Relaxed structures from a DFT study of an O vacancy holding one H in amorphous In-Ga-Zn oxide (In:Ga:Zn = 3:2:1)

They can include metastable forms and reference structures, such as a clean host or a free molecule. Learned potentials proposed many of the starting structures, and made any amorphous part.

A periodic cell (Ga24HIn36O101Zn12, net moment 1 μB), relaxed in r2SCAN:
174
Lattice="12.9878 0 0 0 12.9878 0 0 0 12.9878" pbc="T T T"
O 10.241 11.464 0.132
In 0.544 4.529 0.232
O 0.708 11.789 0.187
O 8.948 9.227 0.41
Ga 10.37 0.32 0.471
In 2.766 11.981 0.821
O 0.701 2.452 0.862
O 12.271 9.492 0.919
O 5.512 0.586 1.111
In 7.437 1.47 1.129
Ga 4.085 4.289 1.054
O 2.462 5.16 1.066
Ga 0.454 8.112 1.108
O 6.439 8.079 1.223
O 5.311 5.617 1.305
O 7.407 3.602 1.425
O 10.556 6.852 1.387
In 8.52 7.473 1.503
O 11.696 4.083 1.566
O 0.112 6.31 1.595
In 5.979 10.166 1.632
Ga 12.514 11.218 1.653
O 9.591 1.517 1.77
Zn 9.352 10.505 1.824
O 11.722 12.969 1.945
O 3.952 10.75 1.979
O 7.645 11.318 2.146
In 11.858 2.152 2.248
In 2.042 2.431 2.412
Ga 11.493 5.675 2.429
O 4.095 3.019 2.466
O 1.637 8.284 2.507
O 2.772 0.399 2.615
In 1.923 6.23 2.864
In 5.506 7.107 2.907
O 10.916 10.646 2.871
O 0.848 10.94 2.982
In 4.834 0.777 3.065
Ga 7.284 4.411 3.054
O 7.53 6.237 3.078
O 8.887 8.389 3.405
O 1.769 4.236 3.483
O 6.95 1.239 3.555
O 0.473 1.678 3.614
O 5.376 9.229 3.58
Zn 9.129 1.715 3.652
Ga 3.886 10.496 3.83
Zn 10.902 12.315 3.826
O 3.839 6.355 3.91
Ga 0.92 9.297 3.985
O 8.5 3.514 4.126
Zn 3.971 4.298 4.071
O 12.363 8.167 4.096
O 5.354 11.888 4.131
In 7.437 12.065 4.066
In 1.328 12.715 4.083
O 10.954 2.524 4.241
O 11.015 5.539 4.212
In 10.589 9.13 4.316
O 5.932 4.295 4.365
O 9.239 12.969 4.549
Ga 8.255 7.194 4.722
O 2.746 9.155 4.726
Ga 10.069 4.08 4.938
O 2.978 11.728 5.014
O 12.41 12.61 5.009
O 4.654 1.368 5.142
O 1.238 6.404 5.177
Zn 1.25 4.441 5.3
O 6.443 7.529 5.293
Ga 6.139 9.366 5.324
In 6.589 2.468 5.413
Zn 12.272 6.758 5.422
O 7.625 10.412 5.371
In 12.405 1.749 5.604
O 10.58 10.695 5.698
O 3.064 3.713 5.752
O 8.283 5.637 5.817
In 3.01 7.325 5.801
O 0.47 10.052 5.752
O 1.537 0.998 5.966
Ga 3.137 1.889 5.997
O 9.408 8.048 6.02
Zn 4.713 12.256 6.101
Ga 12.183 11.284 6.341
O 0.018 3.63 6.431
In 6.191 5.604 6.356
Zn 9.227 0.267 6.501
O 4.91 10.129 6.454
O 8.221 1.927 6.596
In 2.307 10.463 6.616
O 10.273 3.749 6.769
O 11.034 0.8 6.939
In 9.022 9.921 6.942
O 4.19 6.083 6.953
O 5.796 3.591 7.051
O 11.416 6.285 7.081
O 5.862 0.004 7.483
Ga 11.804 4.543 7.472
In 9.314 6.305 7.527
O 2.749 8.627 7.573
In 3.749 4.156 7.718
O 3.336 1.875 7.848
O 0.095 11.829 7.848
O 8.751 11.902 7.809
O 3.053 11.958 7.901
Ga 8.928 2.92 8.006
In 1.579 0.449 8.059
Zn 4.579 9.299 8.171
O 7.363 9.587 8.364
O 10.631 10.055 8.394
O 0.044 1.793 8.535
O 6.514 6.208 8.45
Ga 11.358 0.97 8.703
In 5.311 1.631 8.723
O 8.684 4.619 8.684
In 6.728 11.605 8.724
O 2.116 4.247 9.063
O 7.309 2.328 9.218
O 9.329 7.562 9.17
Zn 1.569 8.524 9.17
O 12.134 4.407 9.287
O 0.025 7.443 9.299
O 10.08 2.116 9.424
Ga 0.632 3.278 9.426
Ga 5.306 7.186 9.396
Ga 9.708 11.405 9.412
O 4.798 3.624 9.531
In 6.8 4.414 9.599
In 11.257 8.457 9.56
O 4.948 10.564 9.625
Ga 12.899 11.442 9.713
Ga 8.025 8.664 9.838
O 1.53 10.355 9.823
O 11.201 12.474 9.78
In 3.174 11.88 10.114
H 2.767 8.126 10.272
O 8.048 12.342 10.269
O 1.151 12.899 10.251
O 4.638 0.47 10.355
Zn 12.882 5.968 10.481
O 4.289 6.273 10.652
O 6.465 8.091 10.749
O 9.11 9.993 10.693
In 3.295 4.431 10.82
O 12.155 10.11 10.844
In 8.226 1.462 10.898
O 0.412 2.916 11.216
In 11.131 3.114 11.234
O 1.629 5.671 11.522
O 10.964 7.636 11.539
In 4.882 9.667 11.545
O 6.58 5.015 11.579
Ga 2.632 7.315 11.693
O 9.133 3.244 11.773
Zn 1.122 10.151 11.846
O 11.757 5.062 11.951
O 3.187 10.856 11.989
In 0.702 0.959 12.187
O 6.688 2.218 12.17
In 8.199 11.268 12.217
In 4.725 1.416 12.261
O 11.512 1.304 12.354
In 10.815 9.534 12.395
O 3.921 3.38 12.459
In 5.807 6.722 12.507
O 1.263 8.302 12.467
Ga 10.445 6.234 12.591
O 4.139 8.016 12.594
O 6.259 10.727 12.624
O 8.568 0.33 12.694
O 2.774 0.712 12.655
Ga 7.824 4.2 12.677
O 8.639 5.926 12.92

A periodic cell (Ga24HIn36O101Zn12, net moment 1 μB), relaxed in HSE06:
174
Lattice="12.9878 0 0 0 12.9878 0 0 0 12.9878" pbc="T T T"
O 10.195 11.464 0.13
In 0.544 4.525 0.226
O 0.72 11.79 0.214
O 8.971 9.196 0.431
Ga 10.354 0.317 0.47
In 2.772 11.984 0.822
O 0.726 2.454 0.86
O 12.274 9.497 0.92
Ga 4.069 4.294 1.043
O 5.533 0.634 1.124
In 7.444 1.502 1.081
O 2.445 5.155 1.06
Ga 0.452 8.11 1.114
O 6.443 8.069 1.224
O 5.281 5.634 1.279
O 7.416 3.621 1.412
O 10.552 6.812 1.4
In 8.527 7.462 1.517
O 11.717 4.049 1.56
O 0.11 6.303 1.587
In 5.989 10.148 1.628
Ga 12.52 11.216 1.67
O 9.547 1.488 1.759
Zn 9.346 10.502 1.817
O 11.705 12.964 1.943
O 3.97 10.76 1.967
In 11.889 2.126 2.24
O 7.634 11.293 2.162
In 2.052 2.425 2.414
Ga 11.508 5.639 2.416
O 4.085 3.032 2.454
O 1.614 8.262 2.527
O 2.795 0.401 2.626
In 1.923 6.214 2.858
In 5.503 7.099 2.893
O 10.908 10.643 2.877
O 0.845 10.94 3.001
In 4.852 0.782 3.071
Ga 7.305 4.409 3.061
O 7.507 6.241 3.079
O 8.902 8.36 3.417
O 1.768 4.229 3.475
O 6.948 1.244 3.606
O 0.493 1.653 3.603
Zn 9.107 1.709 3.641
O 5.377 9.228 3.569
Ga 3.898 10.498 3.813
Zn 10.907 12.305 3.845
O 3.841 6.351 3.887
Ga 0.924 9.297 4
O 8.552 3.539 4.103
Zn 3.985 4.295 4.074
O 12.361 8.197 4.141
O 5.369 11.891 4.121
In 7.444 12.065 4.059
In 1.346 12.708 4.087
O 10.975 2.474 4.217
O 11.076 5.495 4.202
In 10.581 9.133 4.321
O 5.951 4.268 4.356
O 9.236 12.961 4.549
Ga 8.23 7.208 4.743
O 2.762 9.147 4.716
Ga 10.134 4.037 4.909
O 2.995 11.723 4.998
O 12.427 12.603 5.015
O 4.65 1.355 5.149
O 1.25 6.397 5.176
Zn 1.264 4.434 5.298
O 6.424 7.546 5.3
Ga 6.135 9.378 5.314
In 6.575 2.469 5.429
Zn 12.283 6.749 5.419
O 7.62 10.421 5.372
In 12.419 1.73 5.594
O 10.607 10.678 5.714
O 3.065 3.693 5.752
O 8.242 5.674 5.846
In 3.009 7.32 5.788
O 0.516 10.07 5.771
O 1.543 0.986 5.97
Ga 3.14 1.877 6.01
O 9.397 8.063 6.027
Zn 4.751 12.27 6.074
Ga 12.211 11.274 6.343
O 12.986 3.618 6.395
In 6.182 5.617 6.373
O 4.908 10.142 6.447
Zn 9.232 0.285 6.499
O 8.207 1.938 6.601
In 2.367 10.453 6.591
O 10.269 3.758 6.749
O 11.032 0.84 6.934
O 4.172 6.063 6.918
In 9.024 9.931 6.939
O 5.781 3.607 7.034
O 11.408 6.271 7.07
O 5.839 0.001 7.518
Ga 11.806 4.533 7.455
In 9.323 6.31 7.522
O 2.76 8.626 7.562
In 3.753 4.148 7.711
O 8.752 11.904 7.801
O 3.336 1.861 7.852
O 0.05 11.856 7.873
O 3.013 11.941 7.922
Ga 8.932 2.934 7.994
In 1.563 0.433 8.056
Zn 4.58 9.319 8.175
O 7.368 9.601 8.364
O 10.602 10.045 8.414
O 0.053 1.783 8.543
O 6.47 6.193 8.466
Ga 11.357 0.976 8.697
O 8.668 4.625 8.665
In 6.735 11.604 8.716
In 5.289 1.623 8.753
O 2.13 4.212 9.07
O 7.291 2.335 9.215
O 9.324 7.562 9.168
Zn 1.558 8.538 9.152
O 12.162 4.414 9.26
O 0.003 7.468 9.31
O 10.086 2.133 9.42
Ga 0.63 3.269 9.431
Ga 5.31 7.179 9.44
Ga 9.698 11.409 9.408
O 4.798 3.63 9.52
In 6.798 4.411 9.595
In 11.241 8.467 9.581
O 4.949 10.578 9.634
Ga 12.882 11.455 9.731
Ga 8.026 8.671 9.832
O 1.507 10.36 9.844
O 11.177 12.488 9.779
In 3.157 11.879 10.115
H 2.77 8.114 10.26
O 8.03 12.354 10.252
O 1.14 12.899 10.272
O 4.59 0.488 10.373
Zn 12.893 5.959 10.457
O 4.281 6.268 10.681
O 6.468 8.096 10.747
O 9.085 10.007 10.699
In 3.3 4.432 10.81
In 8.21 1.476 10.879
O 12.13 10.127 10.858
O 0.381 2.905 11.215
In 11.125 3.099 11.265
O 1.631 5.669 11.514
In 4.883 9.692 11.544
O 6.604 5.039 11.568
O 10.954 7.653 11.551
Ga 2.632 7.317 11.691
O 9.127 3.24 11.775
O 11.75 5.057 11.947
Zn 1.116 10.152 11.853
O 3.197 10.877 11.988
O 6.67 2.209 12.146
In 0.71 0.963 12.195
In 8.188 11.294 12.191
In 4.712 1.425 12.271
O 11.518 1.304 12.383
O 3.916 3.387 12.447
In 10.806 9.543 12.409
In 5.8 6.73 12.507
O 1.279 8.306 12.487
Ga 10.456 6.245 12.593
O 4.15 8.037 12.563
O 6.279 10.709 12.629
O 8.568 0.346 12.655
O 2.772 0.718 12.683
Ga 7.844 4.234 12.673
O 8.653 5.939 12.92

A periodic cell (Ga24HIn36O101Zn12, charge -1), relaxed in r2SCAN:
174
Lattice="12.9878 0 0 0 12.9878 0 0 0 12.9878" pbc="T T T"
O 10.249 11.466 0.144
In 0.557 4.534 0.232
O 0.709 11.79 0.179
O 8.952 9.229 0.415
Ga 10.367 0.321 0.478
In 2.772 11.969 0.804
O 0.703 2.459 0.859
O 12.266 9.49 0.923
O 5.501 0.593 1.12
In 7.431 1.464 1.135
Ga 4.09 4.306 1.054
O 2.474 5.186 1.061
Ga 0.452 8.111 1.097
O 6.444 8.083 1.231
O 5.323 5.629 1.29
O 7.411 3.596 1.438
O 10.559 6.862 1.404
In 8.517 7.475 1.507
O 11.679 4.081 1.559
O 0.106 6.308 1.582
In 5.973 10.157 1.616
Ga 12.513 11.22 1.64
O 9.588 1.513 1.777
Zn 9.347 10.506 1.828
O 11.724 12.97 1.947
O 3.958 10.759 1.982
In 11.864 2.156 2.248
O 7.636 11.31 2.157
In 2.044 2.433 2.413
Ga 11.497 5.67 2.43
O 4.085 3.046 2.477
O 1.626 8.284 2.5
O 2.769 0.399 2.611
In 1.916 6.232 2.863
In 5.503 7.108 2.899
O 10.912 10.646 2.874
O 0.847 10.943 2.966
In 4.828 0.755 3.075
Ga 7.29 4.411 3.066
O 7.528 6.238 3.086
O 1.684 4.239 3.446
O 8.882 8.389 3.414
O 6.95 1.23 3.563
O 0.474 1.67 3.61
O 5.377 9.228 3.589
Zn 9.126 1.711 3.658
Ga 3.887 10.492 3.831
Zn 10.897 12.319 3.819
O 3.834 6.345 3.894
Ga 0.919 9.303 3.977
O 8.512 3.514 4.126
Zn 3.991 4.307 4.083
O 12.361 8.169 4.098
O 5.352 11.881 4.149
In 7.432 12.048 4.082
In 1.321 12.706 4.077
O 10.957 2.519 4.243
O 11.023 5.531 4.214
In 10.586 9.129 4.321
O 5.946 4.285 4.377
O 9.233 12.964 4.553
Ga 8.243 7.198 4.736
O 2.746 9.152 4.702
Ga 10.076 4.076 4.943
O 2.972 11.728 5.005
O 12.399 12.616 5.002
O 4.645 1.36 5.134
O 1.23 6.398 5.157
Zn 1.235 4.435 5.276
O 6.438 7.527 5.311
Ga 6.115 9.361 5.349
In 6.583 2.45 5.417
Zn 12.273 6.755 5.42
O 7.607 10.406 5.399
In 12.409 1.749 5.604
O 3.043 3.695 5.716
O 0.471 10.082 5.724
O 10.575 10.695 5.701
O 8.282 5.637 5.829
In 2.992 7.328 5.803
O 1.526 0.99 5.962
Ga 3.127 1.878 5.982
O 9.408 8.049 6.027
Zn 4.696 12.241 6.136
Ga 12.181 11.291 6.337
O 0.022 3.629 6.435
In 6.194 5.596 6.392
Zn 9.232 0.278 6.505
O 4.883 10.124 6.481
O 8.229 1.939 6.599
In 2.313 10.46 6.615
O 10.279 3.741 6.771
O 11.041 0.801 6.943
O 4.168 6.029 6.888
O 5.776 3.551 7.046
In 9.027 9.923 6.957
O 11.412 6.281 7.074
O 5.88 0.027 7.47
Ga 11.806 4.543 7.475
In 9.312 6.306 7.54
O 2.647 8.614 7.516
In 3.732 4.142 7.704
O 3.326 1.884 7.833
O 0.096 11.834 7.843
O 8.765 11.918 7.812
O 3.059 11.983 7.873
Ga 8.928 2.925 8.02
In 1.579 0.454 8.06
Zn 4.619 9.198 8.188
O 7.423 9.615 8.401
O 10.652 10.066 8.396
O 0.047 1.797 8.536
O 6.484 6.166 8.473
Ga 11.363 0.97 8.707
In 5.32 1.656 8.705
O 8.709 4.622 8.706
In 6.729 11.615 8.722
O 2.117 4.25 9.067
Zn 1.557 8.512 9.135
O 7.321 2.344 9.227
O 9.339 7.567 9.18
O 12.137 4.407 9.289
Ga 5.242 7.256 9.324
O 0.006 7.434 9.294
O 10.088 2.114 9.433
Ga 0.636 3.282 9.43
Ga 9.714 11.41 9.415
O 4.796 3.628 9.524
In 6.803 4.434 9.623
In 11.257 8.464 9.568
O 4.969 10.651 9.611
Ga 12.913 11.437 9.707
O 1.544 10.352 9.796
O 11.214 12.474 9.785
Ga 8.035 8.659 9.874
In 3.201 11.886 10.094
O 1.161 12.896 10.246
O 4.613 0.524 10.343
H 2.695 8.048 10.254
O 8.064 12.347 10.273
Zn 12.891 5.972 10.487
O 4.322 6.269 10.698
O 9.149 10.001 10.708
In 3.317 4.445 10.819
O 6.527 8.094 10.822
O 12.179 10.109 10.848
In 8.225 1.46 10.905
O 0.403 2.903 11.214
In 11.135 3.112 11.24
O 1.624 5.656 11.529
In 4.922 9.66 11.478
O 6.595 4.991 11.607
O 10.973 7.639 11.552
Ga 2.653 7.306 11.691
O 9.142 3.227 11.796
Zn 1.163 10.133 11.817
O 11.761 5.061 11.955
O 3.2 10.851 11.97
In 0.703 0.952 12.187
O 6.687 2.199 12.179
In 8.201 11.264 12.216
In 4.718 1.424 12.259
O 11.513 1.301 12.363
In 10.819 9.544 12.391
O 3.91 3.38 12.47
In 5.802 6.732 12.468
O 1.269 8.293 12.465
Ga 10.462 6.239 12.607
O 4.143 8.056 12.584
O 6.255 10.742 12.617
O 8.567 0.323 12.706
O 2.771 0.713 12.664
Ga 7.845 4.202 12.698
O 8.662 5.918 12.936

A periodic cell (Ga24HIn36O101Zn12, charge -1), relaxed in HSE06:
174
Lattice="12.9878 0 0 0 12.9878 0 0 0 12.9878" pbc="T T T"
O 10.204 11.469 0.146
In 0.56 4.531 0.229
O 0.724 11.798 0.21
O 8.978 9.201 0.44
Ga 10.349 0.321 0.479
In 2.78 11.976 0.805
O 0.735 2.461 0.858
O 12.274 9.498 0.92
Ga 4.07 4.327 1.045
O 5.519 0.664 1.144
In 7.439 1.498 1.071
O 2.458 5.199 1.054
Ga 0.452 8.107 1.096
O 6.45 8.08 1.232
O 5.298 5.653 1.256
O 7.421 3.619 1.422
O 10.549 6.812 1.427
O 11.673 4.036 1.53
O 0.094 6.302 1.548
In 8.525 7.468 1.525
In 5.987 10.14 1.613
Ga 12.52 11.22 1.658
O 9.517 1.465 1.769
Zn 9.341 10.51 1.822
O 11.705 12.971 1.948
O 3.981 10.775 1.972
In 11.913 2.134 2.24
O 7.625 11.288 2.179
In 2.047 2.446 2.434
Ga 11.52 5.62 2.412
O 4.046 3.107 2.494
O 1.598 8.252 2.521
O 2.798 0.413 2.624
In 1.9 6.205 2.859
In 5.494 7.1 2.873
O 10.906 10.643 2.879
O 0.847 10.937 2.982
In 4.85 0.738 3.092
Ga 7.337 4.41 3.073
O 7.501 6.244 3.09
O 1.484 4.241 3.38
O 8.892 8.362 3.432
O 6.946 1.226 3.641
O 0.499 1.625 3.603
Zn 9.105 1.7 3.649
O 5.377 9.218 3.579
Ga 3.899 10.487 3.814
Zn 10.907 12.31 3.836
O 3.832 6.321 3.862
Ga 0.925 9.298 3.992
O 8.597 3.544 4.085
Zn 4.072 4.317 4.111
O 12.359 8.2 4.145
O 5.369 11.871 4.149
In 7.444 12.045 4.083
In 1.343 12.691 4.079
O 10.992 2.459 4.216
O 11.103 5.482 4.202
In 10.577 9.13 4.323
O 6.004 4.245 4.378
O 9.238 12.953 4.558
O 2.765 9.137 4.688
Ga 8.213 7.214 4.761
Ga 10.165 4.027 4.91
O 2.99 11.716 4.989
O 12.418 12.599 5.011
O 4.634 1.338 5.145
Zn 1.224 4.422 5.244
O 1.247 6.389 5.162
O 6.416 7.544 5.33
Ga 6.108 9.371 5.342
In 6.567 2.432 5.446
Zn 12.288 6.747 5.414
O 7.601 10.41 5.404
In 12.428 1.72 5.598
O 3.029 3.678 5.669
O 0.524 10.096 5.744
O 10.605 10.669 5.719
In 2.99 7.32 5.796
O 8.239 5.675 5.863
O 1.53 0.971 5.967
Ga 3.119 1.87 5.98
O 9.4 8.06 6.035
Zn 4.726 12.253 6.116
Ga 12.212 11.272 6.339
O 0.012 3.607 6.41
In 6.193 5.607 6.43
Zn 9.241 0.294 6.504
O 4.879 10.133 6.48
O 8.225 1.952 6.604
In 2.377 10.446 6.595
O 10.28 3.758 6.75
O 4.152 5.997 6.843
O 11.04 0.847 6.943
O 5.745 3.558 7.028
In 9.032 9.928 6.957
O 11.416 6.266 7.063
O 5.863 0.031 7.502
Ga 11.816 4.532 7.459
In 9.333 6.31 7.534
O 2.649 8.604 7.502
In 3.722 4.128 7.686
O 3.321 1.885 7.822
O 8.767 11.917 7.8
O 0.05 11.859 7.868
O 3.024 11.971 7.89
Ga 8.936 2.944 8.008
In 1.562 0.438 8.058
Zn 4.627 9.208 8.201
O 7.43 9.628 8.403
O 10.626 10.056 8.418
O 6.434 6.145 8.5
O 0.057 1.787 8.551
Ga 11.362 0.979 8.707
In 5.294 1.654 8.73
O 8.688 4.632 8.682
In 6.736 11.614 8.712
O 2.128 4.219 9.072
Zn 1.545 8.525 9.12
O 7.303 2.354 9.218
O 9.337 7.566 9.178
O 12.166 4.417 9.263
O 12.972 7.459 9.306
O 10.093 2.136 9.432
Ga 0.633 3.273 9.439
Ga 5.234 7.261 9.358
Ga 9.704 11.414 9.408
O 4.79 3.634 9.51
In 6.798 4.429 9.627
In 11.242 8.475 9.594
O 4.975 10.675 9.622
Ga 12.895 11.451 9.725
O 1.524 10.358 9.814
O 11.188 12.49 9.786
Ga 8.036 8.662 9.87
In 3.185 11.885 10.096
H 2.701 8.046 10.243
O 8.047 12.357 10.248
O 1.149 12.895 10.267
O 4.557 0.547 10.352
Zn 12.901 5.964 10.466
O 4.312 6.267 10.726
O 9.127 10.014 10.716
In 3.322 4.446 10.809
O 6.532 8.099 10.822
In 8.212 1.476 10.877
O 12.156 10.129 10.864
O 0.372 2.893 11.216
In 11.128 3.101 11.285
O 1.627 5.653 11.518
In 4.928 9.685 11.476
O 6.616 5.008 11.6
O 10.969 7.661 11.57
Ga 2.659 7.308 11.688
O 9.132 3.227 11.8
Zn 1.165 10.134 11.824
O 11.753 5.061 11.949
O 3.211 10.872 11.97
O 6.662 2.176 12.141
In 0.712 0.956 12.197
In 8.193 11.293 12.185
In 4.7 1.438 12.264
O 11.521 1.304 12.399
In 10.812 9.557 12.408
O 3.904 3.393 12.465
In 5.801 6.745 12.458
O 1.291 8.298 12.481
Ga 10.476 6.254 12.614
O 4.158 8.079 12.556
O 6.277 10.732 12.623
O 8.573 0.34 12.65
O 2.772 0.717 12.684
Ga 7.872 4.249 12.698
O 8.673 5.948 12.927

A periodic cell (Ga24HIn36O101Zn12, charge +1), relaxed in r2SCAN:
174
Lattice="12.9878 0 0 0 12.9878 0 0 0 12.9878" pbc="T T T"
O 10.245 11.507 0.123
In 0.363 4.495 0.242
O 0.596 12.114 0.309
O 9 9.238 0.45
Ga 10.272 0.362 0.525
O 0.752 2.491 0.837
O 12.34 9.574 0.77
O 2.802 5.799 0.9
In 2.612 11.977 0.912
Ga 0.407 8.108 0.977
Ga 4.178 4.549 1.069
O 5.463 0.693 1.171
In 7.409 1.512 1.275
O 5.587 5.651 1.416
O 10.534 6.777 1.352
O 6.559 8.155 1.399
O 7.504 3.645 1.498
O 0.099 6.298 1.5
O 11.626 4.049 1.554
In 8.611 7.538 1.647
In 5.935 10.178 1.643
Ga 12.452 11.291 1.614
O 9.519 1.533 1.832
Zn 9.349 10.526 1.859
O 11.622 0.039 2.013
O 3.969 10.871 2.044
O 7.622 11.311 2.191
In 11.867 2.159 2.306
In 2.075 2.509 2.422
Ga 11.517 5.659 2.422
O 1.575 8.358 2.373
O 4.013 3.306 2.456
O 2.768 0.473 2.564
In 1.932 6.354 2.825
O 10.955 10.642 2.864
O 0.88 10.999 2.85
In 5.586 7.134 3.033
In 4.825 0.607 3.135
O 1.419 4.368 3.149
Ga 7.337 4.471 3.104
O 7.65 6.279 3.185
O 8.929 8.467 3.523
O 6.943 1.196 3.585
O 0.53 1.733 3.641
Zn 9.114 1.692 3.719
O 5.342 9.237 3.663
Ga 0.853 9.329 3.844
Zn 10.843 12.346 3.794
O 3.832 6.357 3.89
Ga 3.858 10.462 3.862
O 12.338 8.117 3.987
In 1.31 12.727 4.037
Zn 4.08 4.351 4.144
O 8.507 3.501 4.188
O 11.037 5.497 4.204
In 7.425 11.981 4.154
O 10.965 2.473 4.285
O 5.348 11.852 4.266
O 6 4.34 4.433
In 10.652 9.172 4.399
O 2.65 9.125 4.631
O 9.204 12.94 4.602
Ga 8.27 7.236 4.823
O 12.383 12.643 4.937
Ga 10.097 4.046 4.954
O 2.917 11.708 4.975
O 4.618 1.438 5.065
Zn 1.151 4.393 5.052
O 1.221 6.366 5.062
O 6.425 7.516 5.333
In 6.588 2.441 5.397
Zn 12.287 6.739 5.368
Ga 6.044 9.341 5.469
O 0.293 10.115 5.543
O 7.546 10.378 5.515
In 12.431 1.716 5.65
O 2.943 3.667 5.612
In 2.972 7.286 5.756
O 10.51 10.729 5.757
Ga 3.094 1.851 5.944
O 8.271 5.66 5.909
O 1.526 0.896 5.987
O 9.44 8.057 6.117
Ga 12.113 11.392 6.316
Zn 4.628 12.1 6.251
O 0.058 3.615 6.384
Zn 9.218 0.269 6.546
In 6.196 5.58 6.45
O 4.764 10.063 6.545
In 2.118 10.349 6.466
O 8.217 1.925 6.642
O 10.309 3.714 6.784
O 4.148 5.979 6.847
O 11.108 0.572 6.956
O 5.714 3.478 7.04
In 9.009 9.924 7.029
O 11.461 6.284 7.067
Ga 11.854 4.537 7.436
O 2.432 8.5 7.388
O 5.832 0.009 7.5
In 3.653 4.12 7.648
In 9.365 6.306 7.567
O 3.322 1.802 7.804
O 0.19 11.601 7.831
O 3.062 11.677 7.848
O 8.76 11.926 7.876
Ga 8.921 2.942 8.036
In 1.695 0.261 8.051
O 0.105 1.615 8.493
O 6.378 6.144 8.548
H 4.816 8.313 8.526
O 7.426 9.651 8.485
Zn 4.012 9.875 8.458
O 10.663 10.065 8.518
In 5.356 1.74 8.624
Ga 11.352 0.966 8.701
O 8.681 4.64 8.703
In 6.725 11.653 8.788
O 2.061 4.157 9.032
Zn 1.759 8.014 9.11
O 12.136 4.309 9.243
O 9.361 7.554 9.226
O 7.319 2.368 9.273
O 0.072 7.276 9.349
O 10.09 2.104 9.391
Ga 0.604 3.145 9.369
O 4.763 3.711 9.491
Ga 5.195 7.162 9.503
In 11.345 8.381 9.529
Ga 9.657 11.417 9.482
In 6.814 4.437 9.682
Ga 12.778 11.48 9.66
O 11.198 12.481 9.832
Ga 8.039 8.65 9.899
O 4.995 10.949 9.859
O 2.843 9.245 10.065
O 1.265 12.599 10.167
O 8.076 12.367 10.341
O 4.777 0.803 10.438
Zn 12.889 5.802 10.509
O 3.787 6.433 10.532
In 3.36 12.285 10.636
O 12.596 10.003 10.713
In 3.254 4.403 10.776
O 6.46 8.046 10.769
O 9.143 10.006 10.785
In 8.118 1.47 10.992
O 0.268 2.734 11.126
In 11.027 3.091 11.197
In 4.687 9.596 11.479
Zn 1.473 9.746 11.458
O 6.403 5.055 11.627
O 1.496 5.373 11.639
O 10.999 7.693 11.55
O 9.025 3.325 11.697
O 11.596 5.042 11.907
O 3.037 10.824 12.151
In 0.598 0.973 12.266
O 6.688 2.373 12.309
Ga 2.796 6.899 12.3
In 10.818 9.603 12.342
In 8.111 11.255 12.281
O 2.818 0.591 12.426
O 11.391 1.362 12.426
In 4.713 1.628 12.399
O 1.369 8.055 12.402
Ga 10.325 6.278 12.53
O 3.814 3.515 12.567
O 6.175 10.619 12.609
Ga 7.683 4.178 12.697
In 6.181 6.877 12.666
O 4.333 7.935 12.676
O 8.441 0.323 12.787
O 8.476 6.058 12.877
